Relaxed point defects in CaTiO3 (I4/mcm)

Each is one defect in a periodic cell, named by the atoms that it adds and removes. Nearby atoms may have rearranged, and its site needn't be the most stable one. Unless it was free, the lattice is the bulk crystal's, which may come from another functional.

One interstitial Ag atom (AgCa16O48Ti16), relaxed in r2SCAN with the lattice free:
81
Lattice="5.3895 5.3896 -7.6501 -5.4867 5.3831 -7.7232 -5.3829 5.4868 7.723" pbc="T T T"
O -1.181 9.266 -11.823
Ti -0.045 10.743 -11.54
O -1.578 12.008 -11.336
Ca -0.179 7.997 -9.803
O 2.235 8.048 -9.589
O -0.093 10.41 -9.573
Ca -2.737 10.848 -9.619
O -3.175 13.493 -9.573
O -2.655 8.46 -9.545
O -3.901 6.512 -8.046
O -1.144 6.986 -7.864
Ti -2.775 8.096 -7.735
Ti 2.635 8.141 -7.737
Ti -0.092 10.733 -7.691
Ti -2.851 13.494 -7.692
O -4.382 9.203 -7.484
O 1.132 9.267 -7.355
O -4.319 14.717 -7.356
O 1.542 6.511 -7.322
O -1.619 9.654 -7.331
O -3.931 11.966 -7.331
Ca -2.884 5.283 -6.014
Ca -0.159 7.919 -5.879
Ca -5.666 13.426 -5.879
O -5.309 5.853 -5.787
Ca 3.346 6.063 -5.801
Ag 1.622 4.334 -5.75
O -0.526 5.421 -5.693
O -2.767 7.684 -5.72
O -5.901 10.819 -5.719
Ca -5.313 8.272 -5.563
Ca -2.681 10.904 -5.639
O 1.168 7.021 -4.1
O -1.131 9.255 -4.114
O -3.937 9.648 -4.142
O -4.331 12.454 -4.114
O -3.818 4.324 -4.032
Ti -2.753 8.083 -3.863
Ti -5.502 10.832 -3.863
Ti -0.124 5.364 -3.83
Ti 2.644 8.158 -3.817
Ti -0.052 10.79 -3.829
Ti -2.796 13.533 -3.829
O 1.544 4.26 -3.663
O -1.626 11.959 -3.661
O -1.179 3.857 -3.493
O -4.241 6.987 -3.477
O -6.598 9.344 -3.478
O -1.507 6.628 -3.425
O -6.958 12.078 -3.424
Ca -2.875 5.289 -2.063
Ca -0.101 8.023 -2.081
Ca -8.296 10.709 -2.062
O -2.622 8.576 -1.887
O -0.051 10.437 -1.866
O -5.009 10.962 -1.887
Ca 0.113 2.828 -1.806
O 0.362 5.547 -1.822
Ca -5.422 8.164 -1.845
Ca -2.629 10.956 -1.689
O -1.212 1.504 -0.296
O -1.587 4.302 -0.323
O -3.839 6.553 -0.276
O -7.032 9.745 -0.276
O -6.633 6.952 -0.23
O -1.111 7.059 -0.141
Ti -2.696 8.094 -0.099
Ti -5.489 10.889 -0.098
Ti 0 5.428 -0.012
O -4.429 9.156 0.048
Ti 0.041 10.836 -0.013
O -1.587 9.745 0.401
Ca -2.816 5.318 1.709
Ca -5.647 7.94 1.769
O -2.245 2.894 1.936
O -5.364 5.758 1.928
O -7.829 8.221 1.928
O -2.675 7.675 2.031
O -3.775 4.384 3.691
Ti -2.734 8.077 3.894
O -4.241 7.023 4.23

Na in place of one Ca atom (Ca15NaO48Ti16, charge -1), loosely relaxed in r2SCAN:
80
Lattice="-10.7233 0 0 0 -10.7233 0 -5.3616 -5.3616 7.7777" pbc="T T T"
Ti -5.37 -10.711 0.032
Ti -10.723 -5.385 0.043
Ti -5.344 -5.355 0.041
Ti -2.672 -2.695 0.029
Ti -10.706 -10.693 0.076
Ti -8.059 -8.057 0.066
O -1.627 -6.409 0.204
O -6.979 -1.056 0.225
O -1.105 -9.157 0.282
O -9.607 -6.93 0.258
O -6.875 -6.516 0.313
O -6.461 -3.783 0.303
O -4.259 -1.575 0.282
O -1.519 -1.155 0.314
Ca -2.798 -10.594 1.824
Ca -5.448 -7.945 1.768
Ca -8.161 -5.234 1.818
Ca -10.811 -2.587 1.768
O -10.315 -10.795 1.924
O -5.37 -10.31 1.928
O -7.968 -8.445 1.914
O -4.935 -5.373 1.918
O -10.73 -4.956 1.933
O -2.668 -3.094 1.907
O -3.085 -8.042 1.956
O -8.456 -2.677 1.954
Na -10.614 -8.121 2.058
Ca -2.574 -5.453 2.149
Ca -5.225 -2.799 2.074
Ca -7.953 -10.805 2.157
O -6.531 -12.24 3.533
O -3.794 -11.832 3.567
O -12.339 -9.657 3.628
O -11.893 -6.878 3.58
O -9.107 -6.428 3.611
O -6.936 -4.249 3.58
O -11.786 -12.342 3.658
O -6.422 -6.973 3.659
Ti -2.661 -8.053 3.839
Ti -13.386 -13.386 3.931
Ti -10.73 -10.682 3.909
Ti -5.356 -10.721 3.929
Ti -8.066 -8.025 3.903
Ti -10.71 -5.396 3.916
Ti -5.364 -5.363 3.938
Ti -8.062 -2.682 3.856
O -9.649 -9.116 4.079
O -4.29 -3.748 4.076
O -9.155 -11.824 4.19
O -6.941 -9.617 4.168
O -3.785 -6.47 4.184
O -12.298 -4.26 4.161
O -4.21 -9.202 4.26
O -9.567 -3.834 4.254
Ca -10.851 -13.253 5.721
Ca -13.489 -10.625 5.676
Ca -5.503 -7.901 5.722
Ca -8.132 -5.264 5.677
O -7.628 -13.415 5.845
O -13.414 -12.997 5.794
O -5.361 -11.143 5.824
O -11.122 -10.712 5.808
O -8.048 -7.634 5.795
O -10.717 -5.774 5.823
O -5.764 -5.347 5.801
Ca -7.903 -10.848 5.937
O -12.992 -8.058 5.852
Ca -13.254 -5.497 5.942
Ca -5.256 -13.509 6.017
Ca -10.623 -8.135 6.011
O -14.553 -14.93 7.392
O -9.204 -9.555 7.382
O -11.826 -14.508 7.455
O -9.607 -12.3 7.479
O -6.464 -9.153 7.469
O -14.972 -6.936 7.463
O -9.105 -15.011 7.577
O -14.471 -9.65 7.577
Ti -8.018 -13.406 7.745
Ti -13.412 -8.035 7.738

Na in place of one Ca atom (Ca15NaO48Ti16, charge +1), loosely relaxed in r2SCAN:
80
Lattice="-10.7233 0 0 0 -10.7233 0 -5.3616 -5.3616 7.7777" pbc="T T T"
Ti -10.713 -10.728 0.015
Ti -8.077 -8.045 0.015
Ti -2.652 -8.029 0.035
Ti -2.675 -2.681 0.009
Ti -5.355 -10.709 0.055
O -1.661 -6.421 0.119
Ti -8.054 -2.667 0.062
O -1.146 -9.195 0.213
O -9.647 -6.972 0.231
O -6.907 -6.526 0.308
O -6.497 -3.802 0.263
O -4.266 -1.581 0.305
O -1.519 -1.166 0.327
O -6.988 -1.091 0.269
Ca -2.756 -10.606 1.833
Ca -5.476 -7.931 1.759
Ca -10.849 -2.567 1.8
O -5.331 -10.285 1.949
Na -10.572 -8.294 1.937
O -3.062 -8.054 1.946
O -5.04 -5.378 1.949
Ca -8.135 -5.278 1.854
O -8.485 -2.76 1.947
O -10.357 -10.778 1.951
O -7.985 -8.377 1.971
Ca -2.707 -5.395 1.973
O -10.777 -5.168 2.003
O -2.658 -3.046 1.984
Ca -5.242 -2.849 2.026
Ca -8.003 -10.761 2.111
O -11.434 -6.339 2.661
O -6.515 -12.246 3.458
O -3.768 -11.78 3.628
O -12.28 -9.526 3.623
O -6.919 -4.266 3.637
O -11.808 -12.281 3.714
O -6.355 -7.001 3.738
Ti -5.421 -10.756 3.837
Ti -10.729 -10.68 3.844
O -9.021 -6.365 3.767
Ti -8.015 -13.381 3.931
Ti -2.706 -13.389 3.898
Ti -2.841 -8.121 3.933
Ti -8.091 -8.002 3.865
Ti -5.353 -5.39 3.873
O -9.129 -11.811 4.132
O -9.623 -9.103 4.131
O -3.615 -6.393 4.06
Ti -10.655 -5.262 4.114
O -4.276 -3.742 4.085
O -6.927 -9.641 4.17
O -12.243 -4.227 4.244
O -4.238 -9.176 4.3
O -9.564 -3.795 4.304
Ca -13.465 -10.67 5.689
Ca -8.011 -5.287 5.741
O -7.631 -13.386 5.8
Ca -10.889 -13.219 5.759
O -13.424 -13.026 5.85
O -5.38 -11.158 5.798
O -11.09 -10.704 5.843
O -12.975 -7.987 5.78
Ca -5.556 -7.941 5.799
O -10.808 -5.878 5.842
O -5.661 -5.386 5.831
Ca -8.006 -10.808 5.922
O -8.011 -7.7 5.887
Ca -5.267 -13.548 6.009
Ca -13.313 -5.487 5.981
Ca -10.632 -8.198 6.086
O -14.548 -14.959 7.504
O -9.147 -15.025 7.537
O -11.847 -14.539 7.488
O -9.642 -12.314 7.521
O -9.205 -9.582 7.531
O -14.99 -6.967 7.511
Ti -5.353 -10.807 7.629
O -14.519 -9.685 7.594
O -6.461 -9.18 7.587
Ti -10.749 -10.754 7.76

Co in place of one Ti atom (Ca16CoO48Ti15, charge -1, atomic moments summing to 3.9 μB), loosely relaxed in r2SCAN:
80
Lattice="-10.7233 0 0 0 -10.7233 0 -5.3616 -5.3616 7.7777" pbc="T T T"
Ti -5.362 -10.723 0.01
Ti -2.672 -8.061 0.003
Ti -10.723 -5.361 0.01
Ti -5.36 -5.365 0.001
Ti -8.051 -2.663 0.007
Ti -2.671 -2.655 0.007
Co -10.721 -0.001 0
O -1.594 -6.454 0.222
O -6.982 -1.055 0.213
O -1.093 -9.177 0.29
O -9.605 -6.917 0.311
O -6.485 -3.777 0.298
O -4.282 -1.587 0.292
O -6.867 -6.526 0.359
O -1.556 -1.195 0.354
Ca -10.828 -2.538 1.743
Ca -2.772 -10.604 1.828
Ca -5.45 -7.941 1.766
Ca -8.162 -5.244 1.813
O -5.357 -10.308 1.939
O -3.083 -8.066 1.937
O -4.943 -5.358 1.929
O -10.724 -4.925 1.938
O -2.691 -3.104 1.949
O -8.472 -2.66 1.941
O -10.309 -10.724 2.014
O -8.037 -8.455 1.953
Ca -10.585 -8.198 2.039
Ca -7.961 -10.812 2.111
Ca -2.592 -5.458 2.117
Ca -5.238 -2.824 2.058
O -6.529 -12.236 3.516
O -11.874 -6.89 3.511
O -3.778 -11.816 3.587
O -12.312 -9.622 3.621
O -9.143 -6.459 3.584
O -6.942 -4.249 3.555
O -11.792 -12.345 3.679
O -6.428 -6.981 3.658
Ti -8.039 -13.405 3.894
Ti -10.712 -10.727 3.863
Ti -5.36 -10.728 3.902
Ti -13.402 -8.039 3.891
Ti -8.04 -8.042 3.89
Ti -10.726 -5.366 3.892
Ti -5.371 -5.359 3.914
Ti -2.68 -2.68 3.889
O -9.655 -9.104 4.121
O -4.291 -3.74 4.1
O -9.14 -11.837 4.219
O -6.942 -9.628 4.191
O -3.773 -6.459 4.158
O -12.306 -4.267 4.187
O -4.208 -9.195 4.257
O -9.556 -3.848 4.252
Ca -10.845 -13.259 5.72
Ca -13.486 -10.636 5.664
Ca -5.498 -7.887 5.736
Ca -8.117 -5.277 5.667
O -7.613 -13.428 5.831
O -13.393 -12.986 5.827
O -5.358 -11.157 5.829
O -11.137 -10.724 5.847
O -13.002 -8.023 5.832
O -8.048 -7.632 5.823
O -10.724 -5.775 5.827
O -5.772 -5.359 5.763
Ca -5.258 -13.544 6.039
Ca -7.919 -10.842 5.968
Ca -10.634 -8.14 6.018
Ca -13.308 -5.484 5.951
O -14.526 -14.89 7.423
O -9.217 -9.559 7.418
O -11.801 -14.498 7.48
O -9.597 -12.31 7.475
O -14.489 -9.631 7.548
O -6.478 -9.167 7.461
O -14.989 -6.908 7.484
O -9.101 -15.031 7.558
Ti -13.409 -13.432 7.773

Co in place of one Ti atom (Ca16CoO48Ti15, charge +1, atomic moments summing to 1.9 μB), loosely relaxed in r2SCAN:
80
Lattice="-10.7233 0 0 0 -10.7233 0 -5.3616 -5.3616 7.7777" pbc="T T T"
Ti -5.358 -10.725 0.013
Ti -8.019 -7.997 0.035
Ti -2.673 -8.049 0.008
Ti -10.72 -5.361 0.017
Ti -5.358 -5.372 0.01
Ti -8.04 -2.684 0.012
Co -10.719 -0.004 0.002
O -1.617 -6.428 0.201
O -6.961 -1.083 0.208
O -1.092 -9.178 0.28
O -9.637 -6.959 0.276
O -6.451 -3.781 0.268
O -4.204 -1.553 0.273
O -1.407 -1.05 0.264
O -6.906 -6.52 0.356
Ca -2.79 -10.6 1.828
Ca -5.42 -7.972 1.814
Ca -10.793 -2.561 1.77
O -10.352 -10.753 1.912
O -5.356 -10.335 1.926
O -8.052 -8.446 1.933
O -3.051 -8.048 1.931
O -4.964 -5.361 1.933
Ca -8.185 -5.208 1.867
O -10.727 -4.963 1.931
O -2.631 -3.022 1.914
O -8.423 -2.694 1.932
Ca -5.24 -2.774 2.047
Ca -7.968 -10.818 2.112
Ca -10.591 -8.2 2.054
Ca -2.571 -5.443 2.134
O -6.525 -12.239 3.535
O -11.874 -6.895 3.54
O -3.775 -11.818 3.606
O -12.308 -9.629 3.614
O -9.145 -6.469 3.606
O -6.931 -4.258 3.63
O -11.789 -12.344 3.717
O -6.429 -6.962 3.684
Ti -13.399 -13.405 3.901
Ti -8.038 -13.406 3.898
Ti -10.735 -10.727 3.912
Ti -5.36 -10.726 3.904
Ti -13.397 -8.048 3.899
Ti -8.04 -8.043 3.902
Ti -10.718 -5.374 3.905
Ti -5.345 -5.355 3.889
O -9.157 -11.822 4.143
O -9.657 -9.119 4.092
O -4.296 -3.735 4.053
O -6.945 -9.616 4.157
O -4.218 -9.183 4.211
O -3.778 -6.454 4.151
O -12.315 -4.267 4.164
O -9.561 -3.843 4.223
Ca -10.836 -13.317 5.73
Ca -13.508 -10.637 5.653
Ca -5.477 -7.893 5.732
Ca -8.115 -5.271 5.675
O -7.655 -13.391 5.828
O -5.361 -11.122 5.826
O -11.119 -10.724 5.836
O -13.033 -8.03 5.832
O -8.033 -7.639 5.832
O -10.731 -5.754 5.829
O -13.459 -13.057 5.851
Ca -7.897 -10.882 5.915
O -5.728 -5.331 5.855
Ca -5.286 -13.523 6.019
Ca -10.663 -8.122 5.983
Ca -13.294 -5.49 5.958
O -9.179 -9.564 7.415
O -14.678 -15.022 7.506
O -11.882 -14.531 7.491
O -9.631 -12.302 7.505
O -6.448 -9.118 7.494
O -14.99 -6.898 7.498
O -9.125 -14.998 7.556
O -14.471 -9.651 7.566
Ti -8.059 -8.109 7.759

Co in place of one Ti atom (Ca16CoO48Ti15, charge +3, atomic moments summing to 3.6 μB), loosely relaxed in r2SCAN:
80
Lattice="-10.7233 0 0 0 -10.7233 0 -5.3616 -5.3616 7.7777" pbc="T T T"
Ti -5.363 -10.722 0.028
Ti -10.728 -5.362 0.032
Ti -8.005 -2.697 0.013
Ti -2.694 -2.732 0.008
Co -10.69 -10.719 0.058
Ti -8.003 -7.992 0.053
Ti -5.333 -5.348 0.088
O -1.045 -9.249 0.241
O -1.596 -6.47 0.194
O -6.975 -1.075 0.184
O -1.438 -1.092 0.25
O -9.627 -6.957 0.255
O -6.46 -3.774 0.287
O -4.229 -1.566 0.251
O -6.897 -6.518 0.354
O -10.329 -10.748 1.83
Ca -2.774 -10.624 1.835
Ca -5.423 -7.98 1.841
Ca -10.801 -2.576 1.777
O -5.373 -10.358 1.923
O -8.064 -8.458 1.906
O -3.029 -8.054 1.921
O -4.949 -5.362 1.919
Ca -8.178 -5.223 1.876
O -10.746 -4.982 1.924
O -2.639 -3.019 1.894
O -8.428 -2.645 1.931
Ca -7.95 -10.818 2.116
Ca -10.597 -8.176 2.061
Ca -2.564 -5.429 2.133
Ca -5.23 -2.758 2.075
O -6.547 -12.216 3.569
O -3.8 -11.843 3.597
O -12.276 -9.607 3.589
O -11.9 -6.874 3.566
O -9.182 -6.504 3.579
O -6.903 -4.221 3.597
O -11.81 -12.308 3.669
O -6.464 -6.93 3.66
Ti -13.398 -13.397 3.937
Ti -5.352 -10.732 3.917
Ti -13.398 -8.052 3.888
Ti -8.04 -8.036 3.929
Ti -10.711 -5.379 3.917
Ti -5.352 -5.353 3.945
Ti -8.037 -2.686 3.893
Ti -10.759 -10.721 4.032
O -6.916 -9.583 4.147
O -9.642 -9.151 4.068
O -3.804 -6.479 4.147
O -4.27 -3.758 4.056
O -9.191 -11.839 4.157
O -4.2 -9.197 4.188
O -12.283 -4.234 4.15
O -9.536 -3.864 4.19
Ca -10.843 -13.341 5.725
Ca -13.534 -10.64 5.701
Ca -5.482 -7.906 5.736
Ca -8.11 -5.276 5.714
O -7.668 -13.419 5.834
O -13.437 -13.048 5.829
O -5.346 -11.101 5.819
O -11.146 -10.71 5.837
O -13.055 -8.041 5.843
O -8.054 -7.649 5.805
O -10.718 -5.73 5.818
O -5.731 -5.338 5.836
Ca -7.88 -10.853 5.913
Ca -13.279 -5.486 5.932
Ca -5.277 -13.508 6.02
Ca -10.642 -8.107 5.998
O -14.652 -15.017 7.445
O -9.195 -9.572 7.401
O -11.867 -14.532 7.486
O -9.629 -12.312 7.489
O -6.475 -9.155 7.471
O -15.025 -6.855 7.503
O -9.107 -15.012 7.581
O -14.491 -9.621 7.591
Ti -8.101 -13.38 7.772

Co in place of one Ti atom (Ca16CoO48Ti15, charge -3, atomic moments summing to 2.1 μB), loosely relaxed in r2SCAN:
80
Lattice="-10.7233 0 0 0 -10.7233 0 -5.3616 -5.3616 7.7777" pbc="T T T"
Ti -2.649 -8.073 0
Ti -10.724 -5.369 0.007
Ti -5.362 -5.37 0.007
Ti -8.077 -2.665 0.018
Ti -2.665 -2.654 0.015
Co -10.725 -0.007 0.007
Ti -5.363 -0.007 0.007
O -6.987 -6.427 0.223
O -1.661 -1.111 0.232
O -6.448 -9.138 0.324
O -4.265 -6.95 0.32
O -1.104 -3.796 0.331
O -9.585 -1.627 0.339
O -1.527 -6.514 0.377
O -6.872 -1.166 0.382
Ca -10.833 -7.967 1.722
Ca -8.249 -10.609 1.788
Ca -2.828 -5.229 1.817
Ca -5.476 -2.602 1.76
O -4.92 -10.737 1.947
O -10.287 -5.382 1.948
O -5.368 -4.938 1.934
O -2.675 -8.485 1.953
O -8.486 -8.035 1.963
O -8.02 -3.127 1.956
O -3.119 -2.688 1.96
Ca -2.553 -10.826 2.108
O -10.748 -10.258 2.058
Ca -5.209 -8.186 2.07
Ca -7.928 -5.467 2.126
Ca -10.585 -2.817 2.077
O -11.89 -12.255 3.532
O -6.533 -6.896 3.484
O -3.769 -6.471 3.548
O -9.142 -11.83 3.585
O -6.96 -9.643 3.564
O -12.307 -4.27 3.58
O -6.416 -12.353 3.682
O -11.771 -7.003 3.67
Ti -10.73 -10.703 3.862
Ti -5.368 -10.724 3.891
Ti -13.407 -8.048 3.895
Ti -8.044 -8.048 3.895
Ti -10.722 -5.376 3.896
Ti -5.359 -5.396 3.929
Ti -13.407 -2.687 3.895
Ti -8.044 -2.688 3.897
O -4.314 -9.097 4.121
O -9.671 -3.746 4.109
O -3.78 -11.828 4.213
O -12.318 -9.627 4.243
O -9.127 -6.457 4.228
O -6.944 -4.269 4.205
O -9.553 -9.203 4.306
O -4.195 -3.845 4.26
Ca -5.503 -13.283 5.714
Ca -8.161 -10.632 5.668
Ca -10.878 -7.913 5.722
O -5.338 -5.841 5.733
Ca -13.535 -5.274 5.684
O -12.967 -13.412 5.832
O -8.066 -12.972 5.833
O -5.798 -10.717 5.842
O -7.602 -8.064 5.829
O -13.412 -7.617 5.835
O -11.165 -5.362 5.843
O -10.718 -11.16 5.856
Ca -10.611 -13.495 6.032
Ca -13.258 -10.872 5.975
Ca -7.836 -5.49 6.001
Ca -5.254 -8.13 6.068
O -9.214 -14.934 7.407
O -14.56 -9.585 7.412
O -6.504 -14.473 7.451
O -14.984 -12.303 7.46
O -11.822 -9.151 7.47
O -9.638 -6.96 7.466
O -14.427 -14.987 7.559
O -9.101 -9.671 7.57
Ti -13.421 -13.446 7.775

Co in place of one Ti atom (Ca16CoO48Ti15, charge -2, atomic moments summing to 3 μB), loosely relaxed in r2SCAN:
80
Lattice="-10.7233 0 0 0 -10.7233 0 -5.3616 -5.3616 7.7777" pbc="T T T"
Ti -5.361 -10.719 0.017
Ti -2.647 -8.061 0.023
Ti -10.724 -5.358 0.018
Ti -5.36 -5.364 0
Ti -2.66 -2.651 0.007
Co -10.722 0 0
O -1.621 -6.409 0.218
O -6.97 -1.063 0.208
O -1.135 -9.102 0.331
O -9.622 -6.93 0.319
O -6.47 -3.788 0.305
O -4.274 -1.584 0.298
O -1.556 -1.19 0.348
O -6.874 -6.534 0.365
Ca -5.455 -7.936 1.747
Ca -10.812 -2.513 1.728
Ca -2.774 -10.59 1.811
Ca -8.156 -5.233 1.804
O -5.36 -10.302 1.939
O -4.934 -5.363 1.919
O -10.723 -4.913 1.938
O -2.682 -3.1 1.95
O -8.476 -2.661 1.947
O -8.044 -8.467 1.957
Ca -10.575 -8.218 2.046
O -3.111 -8.044 1.952
Ca -7.959 -10.823 2.104
O -10.293 -10.731 2.072
Ca -2.601 -5.454 2.125
Ca -5.24 -2.838 2.05
O -6.526 -12.236 3.504
O -11.874 -6.887 3.494
O -6.946 -4.246 3.54
O -3.77 -11.81 3.578
O -12.318 -9.623 3.604
O -6.427 -6.992 3.645
O -9.138 -6.454 3.579
O -11.788 -12.355 3.686
Ti -8.039 -13.407 3.895
Ti -10.708 -10.724 3.868
Ti -5.359 -10.732 3.912
Ti -13.404 -8.04 3.892
Ti -8.041 -8.044 3.888
Ti -10.726 -5.368 3.895
Ti -5.373 -5.359 3.91
Ti -2.681 -2.681 3.888
O -9.658 -9.091 4.135
O -4.296 -3.729 4.093
O -9.133 -11.84 4.232
O -6.947 -9.634 4.195
O -3.766 -6.459 4.174
O -12.313 -4.273 4.196
O -4.208 -9.199 4.271
O -9.56 -3.849 4.26
Ca -10.837 -13.248 5.726
Ca -13.48 -10.636 5.657
Ca -5.503 -7.867 5.727
O -5.789 -5.355 5.706
Ca -8.12 -5.261 5.674
O -7.606 -13.424 5.823
O -13.399 -12.987 5.825
O -5.364 -11.171 5.825
O -12.972 -8.046 5.817
O -8.038 -7.617 5.817
O -10.722 -5.783 5.823
O -11.148 -10.723 5.856
Ca -7.929 -10.852 5.977
Ca -10.627 -8.149 6.04
Ca -13.308 -5.496 5.968
Ca -5.27 -13.571 6.056
O -14.526 -14.897 7.427
O -9.21 -9.553 7.413
O -6.462 -9.154 7.45
O -14.947 -6.983 7.442
O -11.81 -14.5 7.471
O -9.612 -12.298 7.468
O -9.111 -15.024 7.56
O -14.462 -9.677 7.55
Ti -13.423 -13.436 7.77
Ti -13.441 -8.024 7.767

Co in place of one Ti atom (Ca16CoO48Ti15, atomic moments summing to 1 μB), loosely relaxed in r2SCAN:
80
Lattice="-10.7233 0 0 0 -10.7233 0 -5.3616 -5.3616 7.7777" pbc="T T T"
Ti -5.36 -10.722 0.01
Ti -2.676 -8.058 0.001
Ti -8.047 -8.047 0.014
Ti -10.721 -5.359 0.01
Ti -5.36 -5.362 0
Ti -8.048 -2.668 0.007
O -1.598 -6.453 0.217
O -6.972 -1.071 0.209
O -1.084 -9.208 0.275
O -9.612 -6.933 0.299
O -6.887 -6.529 0.343
O -6.475 -3.782 0.284
O -4.234 -1.563 0.292
O -1.469 -1.122 0.283
Ca -10.809 -2.539 1.747
Ca -2.766 -10.607 1.813
Ca -5.443 -7.952 1.796
Ca -8.18 -5.219 1.835
O -10.368 -10.748 1.925
O -5.364 -10.318 1.931
O -8.012 -8.436 1.949
O -3.061 -8.054 1.932
O -4.968 -5.37 1.943
O -10.731 -4.947 1.934
O -2.649 -3.051 1.933
O -8.44 -2.69 1.937
Ca -10.591 -8.203 2.036
Ca -5.229 -2.801 2.05
Ca -7.983 -10.812 2.103
Ca -2.58 -5.44 2.123
O -6.523 -12.243 3.518
O -11.871 -6.896 3.529
O -3.772 -11.817 3.595
O -12.313 -9.631 3.622
O -9.138 -6.463 3.593
O -6.936 -4.263 3.614
O -11.785 -12.349 3.709
O -6.422 -6.971 3.702
Ti -8.041 -13.403 3.894
Ti -10.728 -10.727 3.87
Ti -5.364 -10.728 3.9
Ti -13.401 -8.047 3.895
Ti -8.043 -8.043 3.89
Ti -10.717 -5.366 3.902
Ti -5.354 -5.357 3.91
Ti -13.402 -2.682 3.891
O -9.662 -9.114 4.076
O -3.769 -6.456 4.149
O -4.298 -3.735 4.068
O -9.146 -11.82 4.163
O -6.946 -9.623 4.176
O -4.218 -9.186 4.235
O -12.312 -4.272 4.177
O -9.558 -3.841 4.246
Ca -10.85 -13.289 5.724
Ca -13.502 -10.639 5.654
Ca -5.486 -7.885 5.745
Ca -8.102 -5.277 5.678
O -7.64 -13.395 5.83
O -13.434 -13.03 5.842
O -5.355 -11.141 5.83
O -11.115 -10.719 5.835
O -13.02 -8.027 5.838
O -8.07 -7.65 5.825
O -10.722 -5.771 5.833
Ca -7.904 -10.863 5.945
O -5.718 -5.338 5.851
Ca -5.27 -13.546 6.037
Ca -10.64 -8.138 5.989
Ca -13.319 -5.476 5.968
O -9.195 -9.557 7.437
O -14.615 -14.961 7.497
O -11.851 -14.523 7.479
O -9.607 -12.303 7.493
O -6.471 -9.152 7.475
O -14.998 -6.877 7.503
O -9.11 -15.015 7.56
O -14.484 -9.631 7.554
Ti -8.034 -8.04 7.763
Co -5.36 -5.363 7.776

Co in place of one Ti atom (Ca16CoO48Ti15, charge +2, atomic moments summing to 2.8 μB), loosely relaxed in r2SCAN:
80
Lattice="-10.7233 0 0 0 -10.7233 0 -5.3616 -5.3616 7.7777" pbc="T T T"
Ti -5.366 -10.724 0.041
Ti -8.002 -8 0.049
Ti -2.728 -8.031 0.017
Ti -10.726 -5.361 0.047
Ti -7.98 -2.706 0.039
Ti -2.68 -2.718 0.005
Co -10.688 -10.726 0.06
Ti -5.316 -5.369 0.083
O -1.043 -9.25 0.242
O -1.592 -6.475 0.194
O -6.993 -1.063 0.183
O -9.616 -6.936 0.269
O -6.461 -3.769 0.293
O -4.243 -1.568 0.26
O -1.458 -1.089 0.278
O -6.889 -6.516 0.359
O -10.317 -10.74 1.835
Ca -2.779 -10.618 1.845
Ca -10.812 -2.581 1.8
O -5.363 -10.342 1.912
O -8.063 -8.464 1.913
O -3.044 -8.071 1.903
Ca -5.427 -7.99 1.86
O -4.937 -5.361 1.917
Ca -8.181 -5.237 1.879
O -10.734 -4.959 1.913
O -2.65 -3.036 1.901
O -8.448 -2.648 1.909
Ca -7.941 -10.824 2.134
Ca -10.602 -8.176 2.054
Ca -2.551 -5.442 2.147
Ca -5.224 -2.764 2.085
O -6.537 -12.228 3.535
O -11.888 -6.885 3.529
O -3.789 -11.831 3.592
O -12.292 -9.616 3.597
O -9.17 -6.49 3.578
O -6.917 -4.237 3.585
O -11.801 -12.318 3.678
O -6.454 -6.944 3.664
Ti -13.397 -13.395 3.928
Ti -8.028 -13.409 3.916
Ti -5.359 -10.743 3.929
Ti -13.389 -8.046 3.915
Ti -8.041 -8.039 3.921
Ti -10.717 -5.388 3.927
Ti -5.357 -5.354 3.948
Ti -10.756 -10.721 4.026
O -9.651 -9.14 4.075
O -3.791 -6.467 4.139
O -4.272 -3.758 4.07
O -9.169 -11.825 4.152
O -6.93 -9.601 4.157
O -4.206 -9.191 4.188
O -12.295 -4.246 4.155
O -9.546 -3.855 4.188
Ca -10.834 -13.347 5.715
Ca -13.533 -10.647 5.687
Ca -5.481 -7.925 5.724
Ca -8.109 -5.279 5.696
O -7.651 -13.41 5.821
O -13.433 -13.038 5.837
O -5.351 -11.12 5.812
O -11.149 -10.709 5.84
O -13.039 -8.025 5.831
O -8.056 -7.641 5.812
O -10.724 -5.746 5.81
O -5.745 -5.348 5.834
Ca -7.888 -10.847 5.92
Ca -13.289 -5.476 5.927
Ca -5.274 -13.512 6.022
Ca -10.633 -8.106 5.996
O -14.649 -14.998 7.435
O -9.204 -9.56 7.403
O -9.121 -15.004 7.55
O -11.864 -14.52 7.475
O -9.622 -12.308 7.476
O -6.484 -9.153 7.462
O -15.058 -6.826 7.503
O -14.505 -9.595 7.555
